Relaxed surfaces of Sb2O5 (C2/c)

Miller indices refer to the conventional cell with roughly a = 12.7 Å, b = 4.8 Å, c = 5.4 Å, beta = 103.9°. A slab's termination, or an adsorbate's site, needn't be the most stable one. Unless it was free, the lattice is the bulk crystal's, which may come from another functional.

A (110) slab with H2O added as an adsorbate (2 H, 41 O and 16 Sb atoms), relaxed in r2SCAN with the first 18 atoms held:
59
Lattice="3.9387 6.6185 0 -6.956 6.6185 0 0 0 22.5125" pbc="T T F"
O -5.619 6.386 5.805
O -0.172 6.386 5.806
O 0.232 2.757 5.951
O -1.276 9.375 5.95
Sb 0.236 4.618 6.481
Sb -1.272 11.237 6.479
O -3.423 4.871 6.944
O 2.024 4.871 6.943
O -4.188 8.905 6.926
O 1.26 8.904 6.928
Sb -5.83 7.905 7.195
Sb -0.383 7.905 7.196
O -0.567 0.586 7.711
O -2.076 7.205 7.712
O -0.957 4.5 7.888
O -2.465 11.117 7.887
Sb -2.63 3.673 8.322
Sb -4.138 10.291 8.322
O -4.842 6.762 8.457
O 0.616 6.788 8.498
O -0.444 9.39 8.808
O 1.097 2.737 8.864
Sb -3.146 6.953 9.326
Sb 2.338 6.941 9.357
O -1.587 2.391 9.547
O -3.108 9.034 9.532
O -2.87 5.072 9.62
O 2.566 5.054 9.63
O -0.12 4.655 10.438
O -1.449 7.368 10.421
O -1.61 11.347 10.409
O 0.088 0.713 10.489
Sb -1.42 9.453 10.641
Sb 0.107 2.757 10.7
O -4.111 7.077 11.136
O 1.336 6.922 11.21
O 0.305 9.509 11.433
O 1.784 3.067 11.619
Sb -0.473 6.106 11.614
Sb -5.745 6.07 11.762
O -2.102 5.286 12.156
O -3.509 11.868 12.16
O -0.983 2.535 12.301
O -2.452 9.229 12.263
Sb -4.129 8.498 12.831
Sb 1.24 8.484 12.809
O -0.37 7.407 13.076
O -5.81 7.517 13.057
O 0.358 4.859 13.209
O -4.869 4.951 13.15
Sb 2.263 5.146 13.565
Sb -3.08 5.202 13.758
H -0.244 5.024 14
O -3.282 7.177 14.026
O 2.126 6.961 14.108
O -2.927 3.26 14.156
O -4.34 10.017 14.249
O -1.589 5.406 15.036
H -1.498 6.372 15.122

A (110) slab with H2O added as an adsorbate (2 H, 41 O and 16 Sb atoms), relaxed in r2SCAN with the first 18 atoms held:
59
Lattice="3.9387 6.6185 0 -6.956 6.6185 0 0 0 22.5125" pbc="T T F"
O -5.619 6.386 5.805
O -0.172 6.386 5.806
O 0.232 2.757 5.951
O -1.276 9.375 5.95
Sb 0.236 4.618 6.481
Sb -1.272 11.237 6.479
O -3.423 4.871 6.944
O 2.024 4.871 6.943
O -4.188 8.905 6.926
O 1.26 8.904 6.928
Sb -5.83 7.905 7.195
Sb -0.383 7.905 7.196
O -0.567 0.586 7.711
O -2.076 7.205 7.712
O -0.957 4.5 7.888
O -2.465 11.117 7.887
Sb -2.63 3.673 8.322
Sb -4.138 10.291 8.322
O -4.833 6.784 8.49
O 0.613 6.773 8.465
O 1.072 2.763 8.818
O -0.433 9.368 8.837
Sb 2.314 6.952 9.335
Sb -3.117 6.931 9.354
O -1.582 2.418 9.53
O -3.124 8.997 9.537
O -2.897 5.048 9.636
O 2.561 5.064 9.63
O -0.067 4.736 10.438
O -1.762 11.282 10.4
O 0.046 0.718 10.473
O -1.427 7.342 10.489
Sb 0.117 2.83 10.635
Sb -1.444 9.399 10.662
O 1.336 7.097 11.145
O -4.148 6.922 11.207
O -5.142 9.541 11.498
O 0.27 9.708 11.491
Sb -5.953 6.03 11.709
Sb -0.294 6.093 11.771
O -0.941 2.67 12.238
O -1.983 5.29 12.175
O -2.495 9.147 12.272
O -3.693 11.927 12.326
Sb 1.285 8.615 12.742
Sb -4.183 8.383 12.768
O -5.095 4.87 13.075
O -5.891 7.44 13.068
O -0.286 7.541 13.093
O 0.5 5.006 13.255
Sb -3.295 5.17 13.471
H -0.673 0.961 13.784
Sb 2.267 4.935 13.861
O 2.318 7.365 13.948
O -3.323 6.994 14.045
O -2.867 3.438 14.171
O -4.413 9.69 14.201
O 2.602 5.346 15.695
H 2.493 6.304 15.79

A (110) slab with H2O added as an adsorbate (2 H, 41 O and 16 Sb atoms), relaxed in r2SCAN with the first 18 atoms held:
59
Lattice="3.9387 6.6185 0 -6.956 6.6185 0 0 0 22.5125" pbc="T T F"
O -5.619 6.386 5.805
O -0.172 6.386 5.806
O 0.232 2.757 5.951
O -1.276 9.375 5.95
Sb 0.236 4.618 6.481
Sb -1.272 11.237 6.479
O -3.423 4.871 6.944
O 2.024 4.871 6.943
O -4.188 8.905 6.926
O 1.26 8.904 6.928
Sb -5.83 7.905 7.195
Sb -0.383 7.905 7.196
O -0.567 0.586 7.711
O -2.076 7.205 7.712
O -0.957 4.5 7.888
O -2.465 11.117 7.887
Sb -2.63 3.673 8.322
Sb -4.138 10.291 8.322
O -4.838 6.772 8.468
O 0.613 6.782 8.489
O -0.434 9.378 8.825
O 1.088 2.744 8.85
Sb -3.135 6.95 9.334
Sb 2.328 6.944 9.346
O -1.596 2.393 9.546
O -3.105 9.027 9.539
O -2.883 5.067 9.619
O 2.56 5.059 9.626
O -0.142 4.672 10.404
O -1.439 7.355 10.45
O -1.619 11.326 10.402
O 0.076 0.724 10.479
Sb 0.095 2.783 10.681
Sb -1.416 9.434 10.657
O -4.115 7.051 11.15
O 1.332 6.961 11.202
O 0.3 9.545 11.486
O 1.791 3.033 11.567
Sb -5.791 6.079 11.722
Sb -0.435 6.081 11.662
O -2.111 5.288 12.13
O -3.529 11.86 12.131
O -0.977 2.555 12.297
O -2.463 9.202 12.28
Sb -4.153 8.495 12.817
Sb 1.263 8.473 12.813
O -4.953 4.926 13.119
O 0.354 4.9 13.135
O -0.382 7.449 13.092
O -5.812 7.5 13.061
Sb 2.189 5.14 13.492
Sb -3.166 5.183 13.657
O -3.288 7.118 14.03
O 2.148 6.983 14.059
O -2.886 3.315 14.179
O -4.371 10.014 14.209
H -0.723 5.12 14.458
H -1.347 6.495 14.83
O -1.479 5.532 14.968

A (110) slab (40 O and 16 Sb atoms), relaxed in r2SCAN with the first 18 atoms held:
56
Lattice="3.9387 6.6185 0 -6.956 6.6185 0 0 0 22.5125" pbc="T T F"
O -5.619 6.386 5.805
O -0.172 6.386 5.806
O 0.232 2.757 5.951
O -1.276 9.375 5.95
Sb 0.236 4.618 6.481
Sb -1.272 11.237 6.479
O -3.423 4.871 6.944
O 2.024 4.871 6.943
O -4.188 8.905 6.926
O 1.26 8.904 6.928
Sb -5.83 7.905 7.195
Sb -0.383 7.905 7.196
O -0.567 0.586 7.711
O -2.076 7.205 7.712
O -0.957 4.5 7.888
O -2.465 11.117 7.887
Sb -2.63 3.673 8.322
Sb -4.138 10.291 8.322
O -4.837 6.777 8.477
O 0.61 6.776 8.477
O 1.084 2.749 8.841
O -0.425 9.367 8.841
Sb -3.129 6.949 9.339
Sb 2.318 6.948 9.339
O -1.595 2.401 9.546
O -3.105 9.02 9.546
O -2.89 5.063 9.622
O 2.557 5.063 9.621
O -0.141 4.688 10.39
O -1.65 11.307 10.39
O 0.072 0.732 10.466
O -1.436 7.351 10.466
Sb 0.098 2.803 10.672
Sb -1.411 9.422 10.672
O -4.115 7.002 11.171
O 1.333 7.002 11.17
O -5.151 9.594 11.536
O 0.296 9.593 11.536
Sb -5.85 6.079 11.689
Sb -0.402 6.079 11.689
O -2.075 5.254 12.122
O -3.582 11.868 12.125
O -0.957 2.55 12.299
O -2.465 9.166 12.299
Sb -4.157 8.464 12.816
Sb 1.291 8.464 12.815
O -5.055 4.881 13.068
O 0.391 4.881 13.068
O -5.8 7.465 13.084
O -0.353 7.465 13.084
Sb -3.267 5.133 13.53
Sb 2.179 5.131 13.531
O -3.264 6.994 14.06
O 2.183 6.994 14.06
O -2.86 3.366 14.206
O -4.369 9.983 14.207

A (110) slab with NH3 added as an adsorbate (3 H, 1 N, 40 O and 16 Sb atoms), relaxed in r2SCAN with the first 18 atoms held:
60
Lattice="3.9387 6.6185 0 -6.956 6.6185 0 0 0 22.5125" pbc="T T F"
O -5.619 6.386 5.805
O -0.172 6.386 5.806
O 0.232 2.757 5.951
O -1.276 9.375 5.95
Sb 0.236 4.618 6.481
Sb -1.272 11.237 6.479
O -3.423 4.871 6.944
O 2.024 4.871 6.943
O -4.188 8.905 6.926
O 1.26 8.904 6.928
Sb -5.83 7.905 7.195
Sb -0.383 7.905 7.196
O -0.567 0.586 7.711
O -2.076 7.205 7.712
O -0.957 4.5 7.888
O -2.465 11.117 7.887
Sb -2.63 3.673 8.322
Sb -4.138 10.291 8.322
O -4.838 6.774 8.463
O 0.619 6.784 8.487
O 1.076 2.756 8.85
O -0.435 9.378 8.812
Sb -3.139 6.959 9.335
Sb 2.332 6.924 9.361
O -1.62 2.373 9.538
O -3.091 9.04 9.522
O 2.537 5.04 9.637
O -2.894 5.067 9.633
O -0.317 4.66 10.435
O -1.576 11.356 10.407
O 0.085 0.731 10.511
O -1.47 7.334 10.464
Sb -1.381 9.455 10.621
Sb 0.06 2.782 10.661
O -4.124 7.127 11.141
O 1.286 6.874 11.207
O 1.752 3.113 11.542
O 0.322 9.539 11.488
Sb -0.618 6.014 11.752
Sb -5.701 6.063 11.785
O -3.48 11.914 12.148
O -2.456 9.274 12.202
O -0.988 2.537 12.273
O -2.331 5.511 12.473
Sb 1.278 8.322 12.714
Sb -4.157 8.664 12.788
O -0.446 7.453 13.044
O 0.278 4.876 13.096
O -4.973 4.87 13.18
O -5.622 7.47 13.173
Sb 2.098 5.199 13.38
Sb -3.249 4.727 13.944
O 2.129 6.99 14.001
H -1.985 7.94 14.064
O -2.907 2.893 14.238
O -4.422 10.146 14.163
N -2.944 7.996 14.438
H -3.137 7.08 14.966
H -2.995 8.778 15.087
O -3.083 5.632 15.515

A (110) slab with NH3 added as an adsorbate (3 H, 1 N, 40 O and 16 Sb atoms), relaxed in r2SCAN with the first 18 atoms held:
60
Lattice="3.9387 6.6185 0 -6.956 6.6185 0 0 0 22.5125" pbc="T T F"
O -5.619 6.386 5.805
O -0.172 6.386 5.806
O 0.232 2.757 5.951
O -1.276 9.375 5.95
Sb 0.236 4.618 6.481
Sb -1.272 11.237 6.479
O -3.423 4.871 6.944
O 2.024 4.871 6.943
O -4.188 8.905 6.926
O 1.26 8.904 6.928
Sb -5.83 7.905 7.195
Sb -0.383 7.905 7.196
O -0.567 0.586 7.711
O -2.076 7.205 7.712
O -0.957 4.5 7.888
O -2.465 11.117 7.887
Sb -2.63 3.673 8.322
Sb -4.138 10.291 8.322
O -4.838 6.775 8.463
O 0.619 6.784 8.487
O 1.077 2.756 8.85
O -0.435 9.378 8.812
Sb -3.14 6.959 9.335
Sb 2.332 6.924 9.361
O -1.62 2.373 9.539
O -3.091 9.041 9.522
O 2.537 5.04 9.636
O -2.893 5.068 9.632
O -0.317 4.659 10.435
O -1.576 11.357 10.405
O 0.086 0.731 10.51
O -1.47 7.334 10.463
Sb -1.381 9.456 10.62
Sb 0.061 2.781 10.661
O -4.124 7.126 11.141
O 1.286 6.873 11.207
O 1.752 3.11 11.543
O 0.322 9.539 11.488
Sb -0.618 6.014 11.751
Sb -5.702 6.064 11.784
O -3.481 11.917 12.146
O -2.456 9.277 12.202
O -0.988 2.533 12.273
O -2.332 5.513 12.472
Sb 1.278 8.321 12.713
Sb -4.155 8.663 12.788
O -0.447 7.453 13.043
O 0.277 4.875 13.094
O -4.977 4.867 13.176
O -5.619 7.467 13.175
Sb 2.098 5.198 13.378
Sb -3.254 4.725 13.938
O 2.127 6.988 14.002
H -1.985 7.942 14.067
O -2.907 2.892 14.237
O -4.424 10.146 14.162
N -2.944 7.996 14.439
H -3.136 7.075 14.962
H -2.992 8.776 15.09
O -3.093 5.636 15.506

A (110) slab with NH3 added as an adsorbate (3 H, 1 N, 40 O and 16 Sb atoms), relaxed in r2SCAN with the first 18 atoms held:
60
Lattice="3.9387 6.6185 0 -6.956 6.6185 0 0 0 22.5125" pbc="T T F"
O -5.619 6.386 5.805
O -0.172 6.386 5.806
O 0.232 2.757 5.951
O -1.276 9.375 5.95
Sb 0.236 4.618 6.481
Sb -1.272 11.237 6.479
O -3.423 4.871 6.944
O 2.024 4.871 6.943
O -4.188 8.905 6.926
O 1.26 8.904 6.928
Sb -5.83 7.905 7.195
Sb -0.383 7.905 7.196
O -0.567 0.586 7.711
O -2.076 7.205 7.712
O -0.957 4.5 7.888
O -2.465 11.117 7.887
Sb -2.63 3.673 8.322
Sb -4.138 10.291 8.322
O -4.837 6.772 8.469
O 0.613 6.782 8.488
O -0.436 9.378 8.822
O 1.088 2.744 8.852
Sb -3.133 6.949 9.333
Sb 2.328 6.944 9.346
O -1.597 2.393 9.546
O -3.105 9.027 9.539
O -2.881 5.067 9.622
O 2.559 5.059 9.625
O -0.154 4.672 10.406
O -1.611 11.328 10.404
O 0.078 0.726 10.478
O -1.442 7.352 10.451
Sb 0.093 2.783 10.683
Sb -1.415 9.434 10.655
O 1.334 6.955 11.199
O -4.113 7.052 11.152
O 0.3 9.549 11.48
O 1.789 3.04 11.569
Sb -5.788 6.081 11.722
Sb -0.44 6.078 11.669
O -3.522 11.854 12.121
O -2.112 5.289 12.157
O -0.981 2.552 12.298
O -2.463 9.208 12.277
Sb -4.152 8.498 12.814
Sb 1.256 8.468 12.804
O -4.96 4.933 13.138
O 0.349 4.901 13.127
O -0.385 7.448 13.085
O -5.817 7.506 13.055
Sb 2.182 5.137 13.466
Sb -3.173 5.189 13.675
O -3.307 7.137 14.036
O 2.146 6.971 14.064
O -2.906 3.288 14.174
O -4.376 10.02 14.209
H -0.753 5.191 14.609
N -1.592 5.43 15.168
H -1.55 6.41 15.432
H -1.67 4.8 15.958

A (110) slab (40 O and 16 Sb atoms), relaxed in r2SCAN with the first 18 atoms held:
56
Lattice="3.9387 6.6185 0 -6.956 6.6185 0 0 0 22.5125" pbc="T T F"
O -5.619 6.386 5.805
O -0.172 6.386 5.806
O 0.232 2.757 5.951
O -1.276 9.375 5.95
Sb 0.236 4.618 6.481
Sb -1.272 11.237 6.479
O -3.423 4.871 6.944
O 2.024 4.871 6.943
O -4.188 8.905 6.926
O 1.26 8.904 6.928
Sb -5.83 7.905 7.195
Sb -0.383 7.905 7.196
O -0.567 0.586 7.711
O -2.076 7.205 7.712
O -0.957 4.5 7.888
O -2.465 11.117 7.887
Sb -2.63 3.673 8.322
Sb -4.138 10.291 8.322
O -4.831 6.778 8.465
O 0.625 6.781 8.483
O 1.061 2.759 8.818
O -0.436 9.375 8.815
Sb -3.125 6.952 9.33
Sb 2.333 6.915 9.373
O -1.627 2.374 9.527
O 2.553 5.034 9.643
O -2.911 5.062 9.631
O -3.093 9.039 9.554
O -0.295 4.687 10.425
O -1.622 11.309 10.438
O 0.102 0.731 10.52
O -1.451 7.34 10.465
Sb 0.021 2.801 10.616
Sb -1.365 9.415 10.646
O -4.128 7.134 11.12
O 1.325 6.913 11.205
O 1.748 3.152 11.402
O 0.34 9.534 11.473
Sb -5.674 6.049 11.797
Sb -0.525 6.039 11.77
O -3.452 11.92 12.228
O -0.941 2.528 12.273
O -2.408 9.157 12.323
O -2.24 5.445 12.372
Sb -4.213 8.749 12.628
Sb 1.295 8.401 12.775
O -4.883 4.891 13.146
O 0.393 4.87 13.092
O -0.37 7.456 13.081
O -5.505 7.488 13.221
Sb 2.172 5.235 13.522
Sb -3.156 4.929 13.968
O 2.204 7.047 14.074
O -4.374 10.068 14.13
O -2.831 3.059 14.231
O -2.967 6.084 15.341
